Relaxed structures from a DFT study of the aqueous cleavage of the Ge-Si bond of GeH(SiH3)2-SiH3 (a cluster model of SiGe) by HF2⁻; 3 further explicit waters

They can include metastable forms and fragments. Learned potentials proposed many of the starting structures.

The reactants' complex (2 F, 1 Ge, 17 H, 3 O and 3 Si atoms, charge -1, singlet), relaxed in B3LYP-D4 in a continuum of water:
26
pbc="F F F"
Si 1.627 2.702 -0.619
Ge -0.082 1.237 0.184
Si -1.725 0.913 -1.521
Si -1.12 2.13 2.143
F 1.048 -2.664 2.107
F 2.641 -2.311 0.51
O 1.636 -1.656 -1.868
O -0.923 -2.777 -1.506
O -1.44 -2.317 1.225
H 2.301 2.108 -1.804
H 2.651 2.949 0.43
H 1.037 4.006 -1.018
H 0.568 -0.11 0.552
H -1.117 0.36 -2.757
H -2.335 2.229 -1.849
H -2.805 0.001 -1.062
H -2.153 1.191 2.655
H -0.118 2.36 3.217
H -1.778 3.425 1.827
H 1.847 -2.483 1.309
H 2.035 -1.854 -0.986
H 1.562 -0.69 -1.895
H -0.045 -2.359 -1.653
H -1.126 -2.597 -0.562
H -1.661 -1.382 1.35
H -0.526 -2.411 1.591

The products' complex (2 F, 1 Ge, 17 H, 3 O and 3 Si atoms, charge -1, singlet), relaxed in B3LYP-D4 in a continuum of water:
26
pbc="F F F"
Si 2.233 1.274 -0.408
Ge 1.153 -0.852 -0.479
Si -0.855 -1.24 0.754
Si 2.247 -0.346 3.516
F 2.35 -1.825 0.641
F -0.23 0.296 -1.818
O -3.945 0.727 -1.952
O -2.067 -1.069 -3.083
O -1.766 2.24 -0.973
H 1.325 2.272 0.213
H 2.564 1.73 -1.783
H 3.49 1.232 0.386
H 1.395 -1.729 -1.722
H -1.406 0.054 1.231
H -1.872 -1.895 -0.109
H -0.612 -2.11 1.934
H 1.321 0.342 2.585
H 2.187 0.345 4.831
H 1.834 -1.756 3.698
H 3.635 -0.274 3.003
H -3.275 1.325 -1.555
H -2.115 -1.931 -2.644
H -1.331 -0.59 -2.616
H -3.394 0.035 -2.38
H -1.729 2.218 -0.005
H -1.137 1.527 -1.265
